Relaxed structures from a DFT study of Al(CH3)3 adsorbed on Al/Ni-terminated NiAl(110) precovered with 1.2 iPr-amd per nm²

They can include metastable forms and reference structures, such as a clean host or a free molecule. Learned potentials proposed many of the starting structures, and made any amorphous part.

A slab (Al57C19H43N4Ni56), relaxed in rev-vdW-DF2 with the first 56 atoms held:
179
Lattice="14.112 0 0 -4.704 11.6418 0 0 0 27.5" pbc="T T F"
Ni 0 0 6
Ni 7.056 0 6
Al 4.704 0.832 6
Al 11.76 0.832 6
Ni 2.352 1.663 6
Ni 9.408 1.663 6
Al 0 2.495 6
Al 7.056 2.495 6
Ni 4.704 3.326 6
Ni 11.76 3.326 6
Al 2.352 4.158 6
Al 9.408 4.158 6
Ni 0 4.989 6
Ni 7.056 4.989 6
Al -2.352 5.821 6
Al 4.704 5.821 6
Ni 2.352 6.652 6
Ni 9.408 6.652 6
Al 0 7.484 6
Al 7.056 7.484 6
Ni -2.352 8.316 6
Ni 4.704 8.316 6
Al 2.352 9.147 6
Al 9.408 9.147 6
Ni 0 9.979 6
Ni 7.056 9.979 6
Al -2.352 10.81 6
Al 4.704 10.81 6
Ni 3.528 0 8.037
Ni 10.584 0 8.037
Al 1.176 0.832 8.037
Al 8.232 0.832 8.037
Ni 5.88 1.663 8.037
Ni 12.936 1.663 8.037
Al 3.528 2.495 8.037
Al 10.584 2.495 8.037
Ni 1.176 3.326 8.037
Ni 8.232 3.326 8.037
Al -1.176 4.158 8.037
Al 5.88 4.158 8.037
Ni 3.528 4.989 8.037
Ni 10.584 4.989 8.037
Al 1.176 5.821 8.037
Al 8.232 5.821 8.037
Ni -1.176 6.652 8.037
Ni 5.88 6.652 8.037
Al 3.528 7.484 8.037
Al 10.584 7.484 8.037
Ni 1.176 8.316 8.037
Ni 8.232 8.316 8.037
Al -1.176 9.147 8.037
Al 5.88 9.147 8.037
Ni -3.528 9.979 8.037
Ni 3.528 9.979 8.037
Al 1.176 10.81 8.037
Al 8.232 10.81 8.037
Ni 0.014 0.007 10.019
Al 11.767 0.823 10.031
Ni 9.379 1.648 9.984
Ni 2.369 1.666 10.038
Ni 4.694 3.312 10.044
Al 2.324 4.165 10.027
Ni 7.075 4.959 9.999
Al 7.065 7.467 10.035
Al 2.363 9.135 10.031
Ni 0.023 10.016 10.001
Al -2.335 10.829 10.042
Al 4.698 10.788 10.045
Ni 2.339 11.641 10.024
Al 4.738 0.861 10.117
Al 0 2.501 10.052
Al 7.014 2.461 10.11
Ni 11.759 3.353 10.139
Al 9.417 4.157 10.085
Ni -0.049 5.011 10.093
Al 4.71 5.824 10.062
Ni 2.381 6.655 10.065
Ni 9.436 6.657 10.088
Al 0.01 7.495 10.063
Ni -2.368 8.308 10.089
Al 9.398 9.164 10.063
Ni 7.035 9.954 10.061
Al 11.738 5.813 10.169
Ni 4.714 8.304 10.19
Ni 3.488 4.951 11.933
Ni 5.938 6.662 11.946
Ni 3.495 9.954 11.944
Ni 5.91 11.582 11.932
Ni 3.553 0.049 12.026
Ni 12.941 1.655 11.95
Ni 1.158 3.339 11.97
Ni 8.218 3.286 11.964
Ni -1.105 6.727 12.04
Ni 1.249 8.329 11.975
Ni 8.181 8.301 11.971
Ni -3.495 10.039 11.953
Al 8.257 0.775 12.103
Al 10.534 2.345 12.079
Al 3.484 2.521 12.144
Al 5.868 4.192 12.082
Al -1.106 9.245 12.058
Al 1.198 10.779 12.139
Al 8.26 10.799 12.148
Al 1.175 0.85 12.177
Ni 10.492 4.771 12.243
Al 1.184 5.839 12.162
Al 8.215 5.792 12.156
Al 10.527 7.59 12.184
Al -1.133 4.169 12.324
Ni 5.862 1.668 12.405
Al 3.559 7.462 12.454
Al 5.868 9.13 12.479
N -2.47 6.944 13.612
N 11.852 4.539 13.923
H 3.551 5.315 14.041
C 11.046 5.68 13.983
H -1.295 8.526 14.23
H 5.865 11.171 14.174
Al 4.491 0.667 14.284
N 4.161 7.242 14.329
C 6.403 1.92 14.425
H 6.909 2.894 14.366
N 5.366 9.208 14.395
H 11.163 1.713 14.585
H -0.55 2.38 14.618
C -1.954 7.793 14.745
H 7.147 1.181 14.752
H 5.867 5.209 14.84
H 9.283 6.59 14.816
H -3.673 9.133 14.765
C 3.827 5.932 14.935
H 2.791 2.64 14.956
H 9.854 2.857 14.984
C 9.955 5.75 15.04
C 4.731 8.229 15.041
H 1.267 10.166 14.951
C 5.698 10.496 15.048
H 9.355 4.832 15.056
H -0.348 6.391 15.106
H 7.823 10.058 15.141
C 10.875 2.545 15.249
C 11.889 3.676 15.162
H 5.703 2.068 15.28
H -0.058 3.937 15.326
H 1.781 6.521 15.316
H 2.212 1.034 15.415
C 3.117 1.665 15.356
C -0.81 3.136 15.375
C 0.487 10.801 15.404
H 3.579 10.87 15.35
C 5.017 5.188 15.542
C -3 8.634 15.482
H 4.731 4.139 15.711
C -1.044 7.014 15.686
H -0.351 10.138 15.674
H 9.334 0.584 15.796
C 2.569 5.929 15.804
C 7.034 10.465 15.794
C 4.537 11.133 15.822
H 2.206 4.894 15.916
H 11.682 4.369 15.991
H 10.363 5.913 16.053
H -2.483 9.421 16.054
H 7.327 11.486 16.084
H 10.508 8.054 16.191
H 10.861 2.159 16.281
H -0.457 7.713 16.3
H 0.89 11.218 16.345
H 3.478 1.822 16.389
H -0.748 2.661 16.368
H -1.61 6.365 16.371
H 5.366 5.591 16.503
C 4.587 8.251 16.545
H 7.006 9.851 16.707
H 2.727 6.339 16.811
H 3.602 8.668 16.808
H 4.496 10.836 16.879
H 4.635 7.245 16.962
H 5.359 8.856 17.024

A slab (Al57C19H43N4Ni56), relaxed in rev-vdW-DF2 with the first 56 atoms held:
179
Lattice="14.112 0 0 -4.704 11.6418 0 0 0 27.5" pbc="T T F"
Ni 0 0 6
Ni 7.056 0 6
Al 4.704 0.832 6
Al 11.76 0.832 6
Ni 2.352 1.663 6
Ni 9.408 1.663 6
Al 0 2.495 6
Al 7.056 2.495 6
Ni 4.704 3.326 6
Ni 11.76 3.326 6
Al 2.352 4.158 6
Al 9.408 4.158 6
Ni 0 4.989 6
Ni 7.056 4.989 6
Al -2.352 5.821 6
Al 4.704 5.821 6
Ni 2.352 6.652 6
Ni 9.408 6.652 6
Al 0 7.484 6
Al 7.056 7.484 6
Ni -2.352 8.316 6
Ni 4.704 8.316 6
Al 2.352 9.147 6
Al 9.408 9.147 6
Ni 0 9.979 6
Ni 7.056 9.979 6
Al -2.352 10.81 6
Al 4.704 10.81 6
Ni 3.528 0 8.037
Ni 10.584 0 8.037
Al 1.176 0.832 8.037
Al 8.232 0.832 8.037
Ni 5.88 1.663 8.037
Ni 12.936 1.663 8.037
Al 3.528 2.495 8.037
Al 10.584 2.495 8.037
Ni 1.176 3.326 8.037
Ni 8.232 3.326 8.037
Al -1.176 4.158 8.037
Al 5.88 4.158 8.037
Ni 3.528 4.989 8.037
Ni 10.584 4.989 8.037
Al 1.176 5.821 8.037
Al 8.232 5.821 8.037
Ni -1.176 6.652 8.037
Ni 5.88 6.652 8.037
Al 3.528 7.484 8.037
Al 10.584 7.484 8.037
Ni 1.176 8.316 8.037
Ni 8.232 8.316 8.037
Al -1.176 9.147 8.037
Al 5.88 9.147 8.037
Ni -3.528 9.979 8.037
Ni 3.528 9.979 8.037
Al 1.176 10.81 8.037
Al 8.232 10.81 8.037
Ni 9.416 1.63 10.005
Al 7.059 2.482 10.036
Ni 11.768 3.317 10.026
Al 2.384 4.173 10.012
Ni 0.028 5.001 10.021
Al -2.337 5.835 10.03
Ni 2.344 6.664 10.024
Al 7.038 7.466 10.029
Ni -2.342 8.324 10.012
Ni 4.679 8.335 10.024
Al -2.347 10.815 10.033
Al 4.691 0.844 10.071
Al 11.785 0.833 10.107
Ni 2.324 1.671 10.06
Al -0.004 2.479 10.091
Ni 4.734 3.343 10.055
Al 9.406 4.14 10.074
Al 4.705 5.825 10.056
Ni 9.385 6.614 10.06
Al -0.001 7.498 10.054
Al 9.407 9.13 10.073
Al 2.343 9.152 10.063
Ni 0.025 10.015 10.106
Ni 7.066 9.976 10.071
Al 4.691 10.803 10.052
Ni 2.326 11.628 10.072
Ni 7.05 4.97 10.189
Ni 9.403 11.631 10.176
Ni 8.206 3.25 11.942
Ni 1.268 3.42 11.908
Ni 10.644 5.008 11.927
Ni 8.182 8.21 11.946
Ni -3.47 9.989 11.942
Ni 5.897 1.684 11.96
Ni 3.532 4.992 11.96
Ni -1.163 6.668 11.976
Ni 5.872 6.65 11.95
Ni 1.167 8.326 11.97
Ni 3.497 9.967 12.022
Ni -1.223 11.639 11.979
Ni 5.855 11.6 11.955
Ni 12.935 1.731 12.087
Al 3.557 2.485 12.136
Al 10.569 2.472 12.137
Al -1.161 4.206 12.076
Al 10.588 7.503 12.125
Al 5.841 9.108 12.143
Al 8.228 0.81 12.173
Al 1.191 5.863 12.184
Al 3.531 7.479 12.178
Al -1.192 9.133 12.172
Al 1.154 0.814 12.328
Al 8.221 10.702 12.273
Al 8.238 5.771 12.41
Al 5.887 4.161 12.494
Al 1.151 10.838 12.452
H 1.067 3.059 13.844
N -0.049 1.337 13.976
H 10.275 4.971 13.95
N 8.372 10.892 14.21
N 8.277 5.241 14.296
H 8.275 8.863 14.337
H 4.143 3.85 14.435
N 6.085 4.486 14.446
Al 2.967 10.293 14.437
H 0 11.362 14.424
C 13.375 0.431 14.733
C 0.559 2.511 14.681
H -1.286 3.681 14.73
C 0.832 10.684 14.68
H 5.964 9.789 14.809
C 9.638 5.082 14.871
H 0.398 9.697 14.905
H 2.444 1.496 15.035
H 9.551 2.92 14.982
C 7.187 4.942 15.035
H 10.05 7.206 14.984
H 8.025 1.192 15.077
H 5.454 1.958 15.113
C 8.125 9.698 15.059
H 9.578 0.336 15.152
C 4.899 4.046 15.224
H 2.38 7.857 15.185
C -0.357 3.564 15.31
H 0.165 4.535 15.288
C 8.499 0.233 15.351
H 4.093 8.21 15.512
C 3.078 8.637 15.53
C 1.693 2.07 15.602
C 9.835 3.769 15.622
C 10.231 6.298 15.576
C 6.699 9.52 15.583
H 1.226 11.121 15.62
H 4.274 6.083 15.671
H 11.323 6.171 15.659
H 10.199 9.53 15.687
H 6.542 8.46 15.838
H 12.051 1.613 15.867
C 5.188 2.694 15.887
H 10.896 3.663 15.891
H 2.182 2.959 16.024
C 12.803 0.834 16.068
C 4.233 5.087 16.13
C 9.196 9.538 16.14
H 3.166 4.836 16.243
H 8.366 0.106 16.443
H 1.356 1.444 16.441
H 4.305 2.327 16.429
H -0.623 3.354 16.354
H 12.283 0.005 16.544
C 7.207 5.252 16.516
H 6.467 10.115 16.479
H 6.023 2.741 16.599
H 9.254 3.694 16.553
H 9.835 6.463 16.589
H 2.836 8.871 16.583
H 6.609 6.163 16.672
H 9.044 8.586 16.667
H 13.536 1.246 16.769
H 8.215 5.461 16.869
H 9.166 10.335 16.895
H 6.772 4.461 17.135
H 4.661 5.14 17.139

A slab (Al57C19H43N4Ni56), relaxed in rev-vdW-DF2 with the first 56 atoms held:
179
Lattice="14.112 0 0 -4.704 11.6418 0 0 0 27.5" pbc="T T F"
Ni 0 0 6
Ni 7.056 0 6
Al 4.704 0.832 6
Al 11.76 0.832 6
Ni 2.352 1.663 6
Ni 9.408 1.663 6
Al 0 2.495 6
Al 7.056 2.495 6
Ni 4.704 3.326 6
Ni 11.76 3.326 6
Al 2.352 4.158 6
Al 9.408 4.158 6
Ni 0 4.989 6
Ni 7.056 4.989 6
Al -2.352 5.821 6
Al 4.704 5.821 6
Ni 2.352 6.652 6
Ni 9.408 6.652 6
Al 0 7.484 6
Al 7.056 7.484 6
Ni -2.352 8.316 6
Ni 4.704 8.316 6
Al 2.352 9.147 6
Al 9.408 9.147 6
Ni 0 9.979 6
Ni 7.056 9.979 6
Al -2.352 10.81 6
Al 4.704 10.81 6
Ni 3.528 0 8.037
Ni 10.584 0 8.037
Al 1.176 0.832 8.037
Al 8.232 0.832 8.037
Ni 5.88 1.663 8.037
Ni 12.936 1.663 8.037
Al 3.528 2.495 8.037
Al 10.584 2.495 8.037
Ni 1.176 3.326 8.037
Ni 8.232 3.326 8.037
Al -1.176 4.158 8.037
Al 5.88 4.158 8.037
Ni 3.528 4.989 8.037
Ni 10.584 4.989 8.037
Al 1.176 5.821 8.037
Al 8.232 5.821 8.037
Ni -1.176 6.652 8.037
Ni 5.88 6.652 8.037
Al 3.528 7.484 8.037
Al 10.584 7.484 8.037
Ni 1.176 8.316 8.037
Ni 8.232 8.316 8.037
Al -1.176 9.147 8.037
Al 5.88 9.147 8.037
Ni -3.528 9.979 8.037
Ni 3.528 9.979 8.037
Al 1.176 10.81 8.037
Al 8.232 10.81 8.037
Ni 0.016 0.008 10.019
Ni 7.042 -0.001 10.023
Al 11.768 0.825 10.03
Ni 9.378 1.648 9.983
Ni 2.369 1.667 10.038
Ni 4.694 3.313 10.046
Al 2.325 4.166 10.029
Ni 7.074 4.959 9.998
Al 7.066 7.468 10.035
Al 2.362 9.136 10.032
Ni 0.024 10.016 10.002
Al -2.334 10.83 10.042
Al 4.697 10.787 10.047
Al 4.738 0.861 10.117
Al 0.001 2.503 10.052
Al 7.013 2.461 10.111
Ni 11.76 3.354 10.138
Al 9.416 4.157 10.085
Ni -0.048 5.013 10.093
Al 4.708 5.822 10.058
Ni 2.38 6.656 10.063
Ni 9.437 6.656 10.088
Al 0.01 7.496 10.065
Ni -2.366 8.308 10.089
Al 9.4 9.165 10.062
Ni 7.035 9.954 10.064
Al 11.739 5.813 10.169
Ni 4.711 8.302 10.189
Ni 12.942 1.658 11.95
Ni 3.491 4.958 11.936
Ni 5.931 6.655 11.938
Ni 3.49 9.954 11.948
Ni 5.913 11.588 11.928
Ni 3.551 0.05 12.024
Ni 1.157 3.342 11.971
Ni 8.216 3.287 11.964
Ni -1.104 6.725 12.043
Ni 1.253 8.33 11.978
Ni 8.188 8.303 11.967
Ni -3.494 10.039 11.952
Al 8.256 0.778 12.1
Al 10.534 2.348 12.076
Al 3.483 2.524 12.145
Al 5.868 4.194 12.087
Al -1.105 9.244 12.059
Al 1.195 10.782 12.141
Al 8.264 10.802 12.147
Al 1.175 0.852 12.176
Ni 10.487 4.773 12.241
Al 1.186 5.841 12.162
Al 8.21 5.793 12.156
Al 10.53 7.59 12.185
Al -1.137 4.171 12.326
Ni 5.858 1.671 12.409
Al 3.563 7.47 12.473
Al 5.87 9.134 12.451
N -2.47 6.941 13.614
N 11.836 4.534 13.92
H 3.558 5.314 14.041
C 11.039 5.681 13.983
H -1.284 8.512 14.238
H 5.934 11.146 14.172
Al 4.486 0.662 14.286
C 6.385 1.935 14.431
H 6.872 2.919 14.376
N 4.198 7.228 14.351
N 5.424 9.182 14.363
H 11.112 1.707 14.58
H -0.593 2.349 14.61
C -1.955 7.789 14.75
H 7.143 1.212 14.758
H 9.279 6.6 14.811
H -3.661 9.146 14.754
C 3.819 5.924 14.944
H 2.748 2.607 14.957
H 9.815 2.865 14.973
H 5.874 5.222 15.046
C 9.946 5.755 15.037
C 4.887 8.149 15.03
H 1.295 10.184 14.961
C 5.734 10.465 15.035
H 3.666 11.056 15.01
H 9.341 4.841 15.052
H -0.374 6.362 15.131
C 10.832 2.544 15.24
C 11.86 3.664 15.156
H 1.759 6.534 15.173
H 5.682 2.067 15.287
H -0.083 3.9 15.322
H 7.84 9.995 15.273
H 2.2 0.987 15.407
C 3.092 1.637 15.354
C -0.845 3.108 15.369
C 0.495 10.801 15.402
C -2.999 8.641 15.476
H 4.648 4.066 15.625
C 4.937 5.127 15.618
C -1.061 7.003 15.701
H -0.334 10.12 15.655
C 4.506 11.065 15.722
C 2.524 5.994 15.751
C 7.032 10.474 15.85
H 9.404 0.464 16.015
H 11.662 4.358 15.986
H 2.157 4.975 15.953
H 10.352 5.917 16.052
H -2.479 9.423 16.053
H 7.335 11.513 16.051
H 10.497 8.066 16.181
H 10.813 2.162 16.273
H -0.464 7.698 16.311
H 3.446 1.797 16.389
H -0.789 2.63 16.361
H -1.641 6.37 16.391
H 0.875 11.22 16.352
C 5.133 7.997 16.513
H 4.179 10.525 16.622
H 5.129 5.419 16.658
H 2.638 6.51 16.716
H 6.104 7.497 16.66
H 6.954 9.957 16.816
H 4.359 7.405 17.005
H 5.192 8.964 17.01

A slab (Al57C19H43N4Ni56), relaxed in rev-vdW-DF2 with the first 56 atoms held:
179
Lattice="14.112 0 0 -4.704 11.6418 0 0 0 27.5" pbc="T T F"
Ni 0 0 6
Ni 7.056 0 6
Al 4.704 0.832 6
Al 11.76 0.832 6
Ni 2.352 1.663 6
Ni 9.408 1.663 6
Al 0 2.495 6
Al 7.056 2.495 6
Ni 4.704 3.326 6
Ni 11.76 3.326 6
Al 2.352 4.158 6
Al 9.408 4.158 6
Ni 0 4.989 6
Ni 7.056 4.989 6
Al -2.352 5.821 6
Al 4.704 5.821 6
Ni 2.352 6.652 6
Ni 9.408 6.652 6
Al 0 7.484 6
Al 7.056 7.484 6
Ni -2.352 8.316 6
Ni 4.704 8.316 6
Al 2.352 9.147 6
Al 9.408 9.147 6
Ni 0 9.979 6
Ni 7.056 9.979 6
Al -2.352 10.81 6
Al 4.704 10.81 6
Ni 3.528 0 8.037
Ni 10.584 0 8.037
Al 1.176 0.832 8.037
Al 8.232 0.832 8.037
Ni 5.88 1.663 8.037
Ni 12.936 1.663 8.037
Al 3.528 2.495 8.037
Al 10.584 2.495 8.037
Ni 1.176 3.326 8.037
Ni 8.232 3.326 8.037
Al -1.176 4.158 8.037
Al 5.88 4.158 8.037
Ni 3.528 4.989 8.037
Ni 10.584 4.989 8.037
Al 1.176 5.821 8.037
Al 8.232 5.821 8.037
Ni -1.176 6.652 8.037
Ni 5.88 6.652 8.037
Al 3.528 7.484 8.037
Al 10.584 7.484 8.037
Ni 1.176 8.316 8.037
Ni 8.232 8.316 8.037
Al -1.176 9.147 8.037
Al 5.88 9.147 8.037
Ni -3.528 9.979 8.037
Ni 3.528 9.979 8.037
Al 1.176 10.81 8.037
Al 8.232 10.81 8.037
Ni 0.016 0.004 10.022
Ni 7.041 -0.001 10.022
Al 11.766 0.822 10.031
Ni 9.37 1.642 9.976
Ni 2.367 1.665 10.042
Ni 4.693 3.313 10.046
Al 2.326 4.163 10.031
Ni 7.069 4.96 9.998
Al 7.072 7.467 10.039
Al 2.363 9.136 10.032
Ni 0.023 10.02 10.002
Al -2.337 10.829 10.047
Al 4.736 0.862 10.118
Al 0.003 2.5 10.053
Al 7.01 2.462 10.111
Ni 11.762 3.349 10.131
Al 9.411 4.152 10.082
Ni -0.036 5.02 10.079
Al 4.708 5.823 10.058
Ni 9.447 6.641 10.11
Ni 2.381 6.656 10.061
Al 0.013 7.501 10.064
Ni -2.364 8.311 10.092
Al 9.402 9.158 10.062
Ni 7.037 9.953 10.066
Al 4.698 10.786 10.051
Al 11.748 5.818 10.162
Ni 4.713 8.302 10.189
Ni 3.491 4.959 11.937
Ni 5.929 6.656 11.937
Ni 3.487 9.954 11.949
Ni 5.911 11.59 11.935
Ni 3.548 0.053 12.027
Ni 12.935 1.663 11.95
Ni 1.157 3.339 11.978
Ni 8.205 3.286 11.966
Ni -1.088 6.742 12.046
Ni 1.256 8.334 11.981
Ni 8.2 8.303 11.974
Ni -3.5 10.027 11.958
Al 8.251 0.776 12.102
Al 10.511 2.346 12.053
Al 3.481 2.525 12.147
Al 5.864 4.196 12.09
Al -1.106 9.25 12.063
Al 1.193 10.785 12.141
Al 8.262 10.804 12.149
Al 1.167 0.851 12.191
Ni 10.486 4.773 12.217
Al 1.192 5.846 12.162
Al 8.203 5.792 12.164
Al 10.544 7.571 12.197
Al -1.121 4.203 12.251
Ni 5.855 1.673 12.413
Al 5.875 9.135 12.449
Al 3.566 7.473 12.473
N -2.45 6.9 13.635
N 11.799 4.487 13.828
H 3.534 5.322 14.043
C 11.07 5.642 14.026
H 12.175 2.482 14.111
H -1.326 8.524 14.229
H 5.884 11.165 14.179
Al 4.482 0.665 14.288
C 6.384 1.932 14.435
H 6.869 2.917 14.381
N 4.202 7.226 14.352
N 5.428 9.182 14.36
H 10.371 9.076 14.745
H 7.144 1.208 14.759
C 11.874 3.323 14.779
C -1.973 7.792 14.759
H 9.759 2.737 14.857
C 3.807 5.928 14.945
H 9.386 6.628 14.903
H 2.739 2.605 14.964
H 9.306 4.864 15.021
C 4.901 8.142 15.027
H 1.261 10.162 14.959
C 5.717 10.468 15.036
H 5.852 5.197 15.056
C 9.982 5.722 15.077
H 3.631 10.999 15.057
H -0.156 3.826 15.187
H -0.366 6.41 15.192
H 1.76 6.58 15.179
H 7.836 10.042 15.236
H 5.683 2.06 15.293
H 2.202 0.984 15.418
C 3.09 1.638 15.361
C 0.479 10.799 15.404
C 10.631 2.848 15.522
C -3.04 8.63 15.47
H 4.606 4.054 15.616
C 4.91 5.111 15.62
C -1.065 3.537 15.736
C -1.064 7.062 15.734
H -0.363 10.137 15.668
C 2.515 6.023 15.754
C 7.029 10.505 15.827
C 4.485 11.025 15.752
H 10.867 1.854 15.928
H 2.126 5.011 15.955
H -2.541 9.459 15.997
H 7.318 11.552 16.018
H 9.355 0.427 16.052
H 10.399 5.777 16.099
H 10.502 8.061 16.217
H -0.854 2.591 16.261
H -0.48 7.791 16.316
H 0.876 11.213 16.348
H 3.449 1.8 16.394
H 10.361 3.491 16.369
H -1.637 6.451 16.448
H -1.287 4.305 16.49
C 5.177 7.972 16.502
H 6.127 7.428 16.622
H 5.098 5.391 16.664
H 2.642 6.535 16.72
H 4.194 10.467 16.652
H 6.981 9.992 16.797
H 4.389 7.412 17.011
H 5.292 8.933 17.003

A slab (Al57C19H43N4Ni56), relaxed in rev-vdW-DF2 with the first 56 atoms held:
179
Lattice="14.112 0 0 -4.704 11.6418 0 0 0 27.5" pbc="T T F"
Ni 0 0 6
Ni 7.056 0 6
Al 4.704 0.832 6
Al 11.76 0.832 6
Ni 2.352 1.663 6
Ni 9.408 1.663 6
Al 0 2.495 6
Al 7.056 2.495 6
Ni 4.704 3.326 6
Ni 11.76 3.326 6
Al 2.352 4.158 6
Al 9.408 4.158 6
Ni 0 4.989 6
Ni 7.056 4.989 6
Al -2.352 5.821 6
Al 4.704 5.821 6
Ni 2.352 6.652 6
Ni 9.408 6.652 6
Al 0 7.484 6
Al 7.056 7.484 6
Ni -2.352 8.316 6
Ni 4.704 8.316 6
Al 2.352 9.147 6
Al 9.408 9.147 6
Ni 0 9.979 6
Ni 7.056 9.979 6
Al -2.352 10.81 6
Al 4.704 10.81 6
Ni 3.528 0 8.037
Ni 10.584 0 8.037
Al 1.176 0.832 8.037
Al 8.232 0.832 8.037
Ni 5.88 1.663 8.037
Ni 12.936 1.663 8.037
Al 3.528 2.495 8.037
Al 10.584 2.495 8.037
Ni 1.176 3.326 8.037
Ni 8.232 3.326 8.037
Al -1.176 4.158 8.037
Al 5.88 4.158 8.037
Ni 3.528 4.989 8.037
Ni 10.584 4.989 8.037
Al 1.176 5.821 8.037
Al 8.232 5.821 8.037
Ni -1.176 6.652 8.037
Ni 5.88 6.652 8.037
Al 3.528 7.484 8.037
Al 10.584 7.484 8.037
Ni 1.176 8.316 8.037
Ni 8.232 8.316 8.037
Al -1.176 9.147 8.037
Al 5.88 9.147 8.037
Ni -3.528 9.979 8.037
Ni 3.528 9.979 8.037
Al 1.176 10.81 8.037
Al 8.232 10.81 8.037
Ni 2.37 1.652 10
Ni 9.406 1.661 10.014
Al 0.005 2.494 10.039
Ni 4.718 3.335 10.028
Al 9.396 4.144 10.042
Ni 7.049 4.99 10.048
Ni 9.397 6.638 10.014
Ni -2.339 8.323 10.006
Al 2.335 9.116 10.036
Ni 0.009 9.972 10.042
Al -2.332 10.818 10.037
Ni 2.347 11.62 10.024
Al 4.715 0.833 10.061
Al 11.749 0.817 10.098
Al 7.053 2.49 10.062
Ni 11.775 3.337 10.062
Al 2.355 4.157 10.071
Al -2.348 5.82 10.074
Al 4.715 5.837 10.056
Ni 2.345 6.625 10.066
Al 0.01 7.477 10.053
Al 7.045 7.477 10.055
Ni 4.709 8.335 10.073
Al 9.412 9.138 10.072
Al 4.725 10.81 10.099
Ni 9.399 11.627 10.064
Ni 0.006 4.986 10.184
Ni 7.061 9.976 10.177
Ni 1.17 3.29 11.947
Ni 10.536 4.962 11.944
Ni 3.431 9.943 11.931
Ni -3.452 9.994 11.936
Ni 5.874 1.661 11.996
Ni 12.977 1.699 11.962
Ni 8.235 3.329 11.982
Ni 3.568 5 11.96
Ni -1.151 6.692 11.953
Ni 5.887 6.665 12.012
Ni 1.17 8.276 11.997
Ni 8.217 8.262 11.952
Ni -1.166 11.634 11.979
Al 1.213 0.852 12.127
Al 8.209 0.852 12.092
Al 3.536 2.487 12.133
Al 10.581 2.465 12.124
Al 10.591 7.48 12.133
Ni 5.887 11.635 12.08
Al 5.891 4.155 12.192
Al 8.228 5.818 12.204
Al 3.523 7.473 12.169
Al -1.162 9.137 12.194
Al 1.153 10.805 12.181
Al 5.892 9.137 12.348
Al 8.299 10.823 12.289
Al -1.188 4.166 12.395
Al 1.167 5.787 12.483
H 3.867 10.267 13.859
H 10.918 4.559 14.06
H 3.109 5.072 14.141
N 5.9 10.318 14.07
H -3.894 10.442 14.077
N 8.193 10.565 14.236
N -1.175 4.561 14.333
N 1.078 5.075 14.35
H 9.19 0.889 14.731
C 4.562 10.357 14.734
H 2.41 2.776 14.79
C 7.028 10.407 14.838
C 9.501 10.502 14.931
H 0.259 1.026 15.009
H 11.557 2.345 14.972
C 11.592 4.52 14.952
C -0.061 4.816 15.018
C 2.406 4.936 14.999
H 4.585 8.222 15.117
H -2.591 6.665 15.247
H 9.397 8.349 15.181
H 0.781 9.123 15.172
C 8.89 0.049 15.377
H -0.769 8.287 15.357
H 7.794 0.092 15.495
C 2.716 3.534 15.528
C 11.266 3.184 15.627
H 2.416 7.02 15.58
C 4.218 9.144 15.593
H -0.67 10.039 15.57
C 0.454 0.157 15.659
H 3.803 3.438 15.68
H 3.122 9.075 15.66
C 9.773 9.226 15.731
H 10.18 3.122 15.802
H 10.09 5.784 15.829
C 11.19 5.751 15.763
H -3.249 9.11 15.839
C -0.14 9.089 15.777
H 1.529 0.149 15.903
C 2.76 6.056 15.979
H 3.853 6.106 16.097
C 6.957 10.257 16.337
H 9.333 0.213 16.37
H 2.226 3.294 16.483
C -0.089 4.871 16.528
H -0.103 0.305 16.598
H 11.771 3.047 16.596
H 4.606 9.189 16.619
H 6.938 9.187 16.596
H 9.338 9.224 16.739
H 11.584 5.761 16.789
H -0.197 5.919 16.85
H 6.059 10.715 16.751
H 7.823 10.71 16.821
H -0.922 4.302 16.944
H 0.836 4.488 16.962
H 2.325 5.916 16.98
Al 0.177 8.888 17.702
H 2.271 10.395 18.001
H -2.113 7.794 18.304
H 2.613 8.731 18.481
C 1.846 9.525 18.526
C -1.183 8.034 18.842
H -0.804 7.095 19.281
H 1.725 9.789 19.588
H -1.447 8.679 19.697
